Relaxed surfaces of W2Ti9O24 (P21)

Miller indices refer to the conventional cell with roughly a = 29.6 Å, b = 4.7 Å, c = 5.4 Å, beta = 94.7°. A slab's termination, or an adsorbate's site, needn't be the most stable one. Unless it was free, the lattice is the bulk crystal's, which may come from another functional.

A (100) slab with H added as an adsorbate (1 H, 96 O, 36 Ti and 8 W atoms, net moment 1 μB), relaxed in r2SCAN+U with the first 42 atoms held:
141
Lattice="4.6816 5.4334 0 -4.6816 5.4334 0 0 0 44.2796" pbc="T T F"
O -2.658 6.643 6.192
O 2.024 6.643 6.193
O -0.243 2.297 7.329
O 0.104 5.009 7.275
O -0.243 7.731 7.329
O 0.104 10.442 7.275
W -3.527 6.463 7.641
W 1.154 6.463 7.641
Ti -1.122 3.706 8.017
Ti -1.122 9.141 8.017
O 1.994 2.689 8.618
O -2.163 5.417 8.643
O 2.519 5.417 8.643
O 1.994 8.123 8.619
O 0.264 1.106 9.702
O -0.401 3.835 9.688
O 0.264 6.539 9.702
O -0.401 9.268 9.688
Ti 1.127 2.687 10.429
Ti -1.169 5.451 10.39
Ti 3.512 5.451 10.39
Ti 1.127 8.12 10.429
O -2.712 4.305 11.131
O 1.969 4.305 11.131
O -2.107 7.026 11.136
O 2.574 7.026 11.136
O 0.234 2.753 12.146
O -0.366 5.472 12.148
O 4.316 5.472 12.148
O 0.234 8.186 12.146
Ti -1.213 1.62 12.9
Ti -3.554 4.348 12.854
Ti 1.128 4.348 12.854
Ti -1.213 7.053 12.9
O -2.106 3.215 13.608
O 2.575 3.215 13.608
O -2.706 5.93 13.606
O 1.975 5.93 13.606
O -0.372 1.663 14.623
O 0.233 4.375 14.618
O -0.372 7.096 14.623
O 0.233 9.808 14.618
Ti -1.216 3.282 15.326
Ti -1.216 8.715 15.327
Ti -3.513 5.954 15.363
Ti 1.168 5.95 15.362
O -2.075 4.863 16.052
O 2.606 4.864 16.052
O -2.742 7.566 16.067
O 1.94 7.566 16.065
O 0.217 0.481 17.118
O -0.358 3.273 17.114
O 0.216 5.914 17.116
O -0.359 8.708 17.113
Ti 1.124 2.304 17.834
Ti 1.126 7.738 17.824
W -1.196 4.964 18.019
W 3.487 4.965 18.021
O -2.613 3.75 18.331
O 2.07 3.75 18.331
O -2.13 6.425 18.341
O 2.551 6.426 18.341
O -0.453 4.688 19.63
O -0.452 10.126 19.632
O 0.452 1.957 19.673
O 0.442 7.386 19.664
O -2.087 2.899 20.969
O -2.558 5.654 20.96
O 2.12 5.654 20.954
O -2.08 8.336 20.971
W 1.181 1.675 21.293
W 1.173 7.108 21.277
Ti -1.135 4.336 21.461
Ti 3.537 4.345 21.463
O -0.23 0.733 22.183
O 0.343 3.377 22.188
O -0.229 6.166 22.178
O 0.346 8.808 22.185
O -1.961 4.507 23.233
O 2.726 4.515 23.235
O -2.621 7.219 23.244
O 2.061 7.218 23.246
Ti 1.223 8.816 23.937
Ti 1.22 3.395 23.969
Ti -1.186 6.119 23.96
Ti 3.494 6.127 23.957
O -0.248 2.273 24.69
O 0.35 4.979 24.673
O -0.247 7.707 24.68
O 0.357 10.413 24.673
O -2.582 3.432 25.69
O 2.099 3.433 25.687
O -1.992 6.155 25.689
O 2.694 6.16 25.692
Ti -1.123 2.333 26.415
Ti -3.505 4.984 26.406
Ti 1.208 5.007 26.441
Ti -1.103 7.744 26.41
O -0.238 9.32 27.144
O 0.339 1.163 27.16
O -0.234 3.879 27.173
O 0.334 6.597 27.154
O 2.106 5.059 28.148
O -1.99 2.347 28.177
O -2.576 5.063 28.173
O -2.015 7.778 28.159
Ti -3.457 6.65 28.826
Ti -1.136 3.923 28.948
Ti 1.219 6.669 28.885
Ti -1.143 9.34 28.953
O 0.319 8.207 29.571
O 0.361 2.783 29.663
O -0.235 5.502 29.665
O 4.454 5.512 29.661
O 2.122 6.61 30.622
O -2.555 6.67 30.641
O -1.974 3.963 30.669
O 2.705 3.967 30.652
Ti 3.547 5.634 31.326
Ti 1.222 2.723 31.388
Ti -1.123 5.629 31.363
Ti 1.23 8.224 31.369
O -0.19 1.687 32.126
O 0.385 4.417 32.129
O -0.227 7.102 32.128
O 0.307 9.881 32.116
O 2.216 2.873 33.136
O -2.036 5.588 33.162
O -2.471 2.888 33.251
O 2.748 5.615 33.293
Ti -3.55 4.474 33.668
Ti 1.137 4.477 33.74
W -1.084 7.191 34.133
W -1.212 1.803 34.194
O -0.034 3.176 34.549
O 0.241 5.921 34.501
O -0.097 8.664 34.538
O 0.354 0.535 34.692
H -3.612 6.463 35.179
O -2.106 7.025 35.519
O 2.673 7.104 35.682

A (100) slab (96 O, 36 Ti and 8 W atoms), relaxed in r2SCAN+U with the first 42 atoms held:
140
Lattice="4.6816 5.4334 0 -4.6816 5.4334 0 0 0 44.2796" pbc="T T F"
O -2.034 7.056 6.192
O 2.648 7.057 6.193
O 0.231 0.535 7.335
O -0.114 3.258 7.275
O 0.231 5.969 7.334
O -0.113 8.691 7.275
W -1.171 1.809 7.644
W -1.171 7.243 7.644
Ti -3.567 4.563 8.012
Ti 1.114 4.564 8.012
O 2.152 2.851 8.642
O -2.005 5.577 8.62
O 2.677 5.577 8.62
O 2.153 8.284 8.642
O -0.277 1.729 9.701
O 0.387 4.436 9.689
O -0.277 7.163 9.701
O 0.387 9.87 9.689
Ti 1.154 2.821 10.403
Ti -1.112 5.571 10.422
Ti 3.57 5.571 10.422
Ti 1.154 8.254 10.403
O -1.984 3.966 11.13
O 2.698 3.966 11.13
O -2.585 6.676 11.137
O 2.097 6.676 11.137
O 0.352 2.792 12.145
O -0.242 5.513 12.143
O 4.44 5.513 12.143
O 0.352 8.226 12.145
Ti -1.157 3.932 12.86
Ti -3.442 6.641 12.879
Ti 1.239 6.641 12.879
Ti -1.157 9.365 12.86
O -1.997 2.347 13.613
O -2.577 5.064 13.613
O 2.105 5.064 13.613
O -1.997 7.78 13.613
O 0.344 1.172 14.619
O -0.236 3.888 14.618
O 0.344 6.605 14.619
O -0.236 9.321 14.618
Ti -1.103 2.311 15.352
Ti -3.499 5.019 15.373
Ti 1.183 5.019 15.373
Ti -1.103 7.744 15.352
O -2.581 3.44 16.09
O 2.1 3.44 16.09
O -1.989 6.16 16.088
O 2.693 6.16 16.088
O -0.242 2.275 17.094
O 0.355 4.985 17.102
O -0.242 7.708 17.094
O 0.355 10.419 17.102
Ti 1.227 3.379 17.811
Ti -1.186 6.133 17.83
Ti 3.496 6.133 17.83
Ti 1.227 8.813 17.811
O -1.956 4.517 18.544
O 2.726 4.517 18.544
O -2.615 7.225 18.532
O 2.067 7.225 18.532
O -0.225 0.735 19.596
O 0.342 3.374 19.591
O -0.225 6.168 19.596
O 0.342 8.807 19.591
Ti -1.137 4.345 20.306
Ti 3.545 4.345 20.307
W 1.176 1.685 20.504
W 1.176 7.119 20.504
O -2.09 2.912 20.814
O -2.553 5.667 20.822
O 2.128 5.667 20.822
O -2.09 8.345 20.814
O 0.441 1.952 22.118
O -0.449 4.689 22.144
O 0.442 7.385 22.118
O -0.449 10.122 22.144
O -2.143 6.404 23.441
O 2.539 6.404 23.442
O -2.605 3.728 23.451
O 2.076 3.729 23.451
W -1.193 4.95 23.752
W 3.488 4.949 23.753
Ti 1.121 2.29 23.966
Ti 1.121 7.724 23.966
O 0.206 0.471 24.671
O -0.359 3.27 24.675
O 0.206 5.904 24.671
O -0.358 8.703 24.675
O 2.594 4.85 25.734
O -2.088 4.85 25.733
O 1.934 7.55 25.722
O -2.748 7.55 25.721
Ti -3.517 5.94 26.432
Ti 1.167 5.938 26.431
Ti -1.233 3.304 26.464
Ti -1.232 8.734 26.466
O -0.373 1.652 27.163
O 0.215 4.368 27.174
O -0.373 7.085 27.162
O 0.216 9.801 27.173
O -2.121 3.196 28.176
O 2.562 3.196 28.176
O -2.713 5.914 28.182
O 1.968 5.914 28.182
Ti -1.199 1.604 28.844
Ti -1.197 7.034 28.844
Ti -3.586 4.333 28.967
Ti 1.097 4.331 28.966
O 0.214 2.744 29.659
O -0.384 5.467 29.654
O 4.297 5.466 29.653
O 0.214 8.177 29.659
O -2.142 7.018 30.645
O 2.539 7.017 30.647
O -2.721 4.285 30.656
O 1.961 4.284 30.656
Ti 1.152 2.667 31.389
Ti -1.23 5.548 31.422
Ti 3.452 5.547 31.42
Ti 1.152 8.102 31.388
O 0.178 1.151 32.079
O -0.367 3.855 32.108
O 0.178 6.584 32.08
O -0.366 9.289 32.109
O 2.007 2.657 33.172
O -2.2 5.408 33.154
O 2.48 5.408 33.155
O 2.005 8.09 33.174
Ti -1.103 3.724 33.739
Ti -1.101 9.157 33.741
W -3.544 6.478 34.188
W 1.138 6.477 34.187
O -0.234 2.317 34.487
O 0.08 5.027 34.532
O -0.236 7.749 34.487
O 0.082 10.46 34.532
O -2.663 6.627 35.628
O 2.015 6.626 35.63
